Relaxed structures: P63/mmc Ru(0001) on Fm-3m CaO(100)

9 cells of Ru(0001) on 5 of CaO(100), with [1-100] along [001]; the film is strained by +2.5% and −1.4% in the plane and −0.1% along its normal. The learned potential PET-MAD placed the film on the substrate, for up to three pairs of terminations. DFT then relaxed up to 6 Å on each side of the interface, with the rest of the substrate held and the rest of the film rigid, and the same atoms of each slab alone.

The interface (Ca40O40Ru54), relaxed in r2SCAN+rVV10:
134
Lattice="3.3892 3.3892 0 -10.1675 6.7783 0 0 0 43.2" pbc="T T F"
Ca -1.694 1.692 6.669
O -3.39 3.386 6.7
O -0.001 3.386 6.7
Ca -5.083 5.081 6.669
Ca -1.694 5.081 6.669
O -6.779 6.775 6.7
O -3.39 6.775 6.7
Ca -8.472 8.47 6.669
Ca -5.083 8.47 6.669
O -6.779 10.165 6.7
O -1.695 1.694 9.045
O 1.694 1.694 9.045
Ca -3.389 3.388 9.035
Ca 0.001 3.388 9.035
Ca 3.39 3.388 9.035
O -5.085 5.084 9.045
O -1.695 5.084 9.045
Ca -6.778 6.777 9.035
Ca -3.389 6.777 9.035
O -5.085 8.473 9.045
O 0 0 11.427
Ca -1.695 1.695 11.427
Ca 1.695 1.695 11.427
O -3.389 3.389 11.427
O 0 3.389 11.427
Ca -5.084 5.084 11.427
Ca -1.695 5.084 11.427
O -6.778 6.778 11.427
O -3.389 6.778 11.427
Ca -5.084 8.473 11.427
Ca 0 0 13.823
O -1.695 1.695 13.823
O 1.695 1.695 13.823
Ca -3.389 3.389 13.823
Ca 0 3.389 13.823
O -5.084 5.084 13.823
O -1.695 5.084 13.823
Ca -6.778 6.778 13.823
Ca -3.389 6.778 13.823
O -5.084 8.473 13.823
O 0 0 16.22
Ca -1.695 1.695 16.22
Ca 1.695 1.695 16.22
O -3.389 3.389 16.22
O 0 3.389 16.22
Ca -5.084 5.084 16.22
Ca -1.695 5.084 16.22
O -6.778 6.778 16.22
O -3.389 6.778 16.22
Ca -5.084 8.473 16.22
Ca 0 0 18.616
O -1.695 1.695 18.616
O 1.695 1.695 18.616
Ca -3.389 3.389 18.616
Ca 0 3.389 18.616
O -5.084 5.084 18.616
O -1.695 5.084 18.616
Ca -6.778 6.778 18.616
Ca -3.389 6.778 18.616
O -5.084 8.473 18.616
Ca -1.697 1.692 20.982
O -3.395 3.391 20.997
O -0.003 3.386 21.004
Ca -5.083 5.079 21.004
Ca -1.698 5.083 21.009
O -6.785 6.78 21.009
O -3.387 6.771 21.009
Ca -8.474 8.47 21.008
Ca -5.088 8.473 21.001
O -6.778 10.163 20.996
O -1.699 1.683 23.26
O -5.137 8.515 23.334
Ca -3.385 3.379 23.371
Ca -0.005 3.385 23.381
Ca 3.38 3.391 23.37
O -5.04 5.03 23.354
Ca -6.779 6.773 23.383
Ca -3.396 6.779 23.384
O -1.724 5.103 23.464
O -8.459 8.446 23.474
Ru -1.857 5.247 25.868
Ru -8.338 8.333 25.861
Ru -4.604 4.608 25.966
Ru -5.589 8.986 25.981
Ru -0.819 0.818 26.101
Ru -2.604 2.601 26.107
Ru -0.034 3.385 26.181
Ru -6.414 6.39 26.166
Ru -3.806 7.178 26.165
Ru -3.009 4.197 28.04
Ru -9.386 7.187 28.04
Ru 1.521 3.021 28.11
Ru -0.393 4.933 28.114
Ru -7.535 5.304 28.147
Ru -4.886 6.046 28.141
Ru -2.225 6.793 28.069
Ru -6.792 7.965 28.072
Ru -1.118 2.296 28.163
Ru -0.746 0.761 30.229
Ru -2.651 2.668 30.23
Ru 0.009 3.42 30.24
Ru -4.516 4.529 30.222
Ru -1.893 5.295 30.22
Ru -6.406 6.438 30.234
Ru -3.754 7.172 30.234
Ru -8.287 8.3 30.221
Ru -5.663 9.066 30.223
Ru -1.112 2.299 32.363
Ru 1.525 3.053 32.363
Ru -2.994 4.182 32.363
Ru -0.358 4.935 32.363
Ru -7.513 5.312 32.363
Ru -4.877 6.065 32.363
Ru -2.241 6.818 32.363
Ru -9.396 7.195 32.363
Ru -6.76 7.948 32.363
Ru -0.744 0.782 34.509
Ru -2.627 2.665 34.509
Ru 0.009 3.418 34.509
Ru -4.51 4.548 34.509
Ru -1.874 5.301 34.509
Ru -6.393 6.431 34.509
Ru -3.756 7.184 34.509
Ru -8.275 8.313 34.509
Ru -5.639 9.067 34.509
Ru -1.103 2.307 36.557
Ru 1.533 3.06 36.557
Ru -2.986 4.189 36.557
Ru -0.35 4.942 36.557
Ru -7.505 5.319 36.557
Ru -4.869 6.072 36.557
Ru -2.233 6.825 36.557
Ru -9.387 7.202 36.557
Ru -6.751 7.955 36.557

The strained slab of P63/mmc Ru(0001) alone (Ru54), relaxed in r2SCAN+rVV10:
54
Lattice="3.3892 3.3892 0 -10.1675 6.7783 0 0 0 24" pbc="T T F"
Ru -0.778 0.757 6.756
Ru -2.661 2.64 6.756
Ru -0.025 3.393 6.756
Ru -4.544 4.523 6.756
Ru -1.907 5.276 6.756
Ru -6.426 6.406 6.756
Ru -3.79 7.159 6.756
Ru -8.309 8.289 6.756
Ru -5.673 9.042 6.756
Ru -1.135 2.282 8.791
Ru 1.501 3.035 8.791
Ru -3.018 4.165 8.791
Ru -0.381 4.918 8.791
Ru -7.536 5.295 8.791
Ru -4.9 6.048 8.791
Ru -2.264 6.801 8.791
Ru -9.419 7.178 8.791
Ru -6.783 7.931 8.791
Ru -0.768 0.765 10.914
Ru -2.651 2.647 10.914
Ru -0.015 3.401 10.914
Ru -4.534 4.53 10.914
Ru -1.898 5.284 10.914
Ru -6.417 6.413 10.914
Ru -3.781 7.166 10.914
Ru -8.3 8.296 10.914
Ru -5.664 9.049 10.914
Ru -1.132 2.283 13.055
Ru 1.504 3.036 13.055
Ru -3.015 4.166 13.055
Ru -0.379 4.919 13.055
Ru -7.534 5.295 13.055
Ru -4.898 6.049 13.055
Ru -2.262 6.802 13.055
Ru -9.416 7.178 13.055
Ru -6.78 7.931 13.055
Ru -0.764 0.765 15.2
Ru -2.647 2.648 15.2
Ru -0.011 3.402 15.2
Ru -4.53 4.531 15.2
Ru -1.894 5.284 15.2
Ru -6.413 6.414 15.2
Ru -3.777 7.167 15.2
Ru -8.296 8.297 15.2
Ru -5.66 9.05 15.2
Ru -1.123 2.29 17.249
Ru 1.513 3.043 17.249
Ru -3.006 4.173 17.249
Ru -0.37 4.926 17.249
Ru -7.525 5.303 17.249
Ru -4.889 6.056 17.249
Ru -2.253 6.809 17.249
Ru -9.408 7.186 17.249
Ru -6.772 7.939 17.249
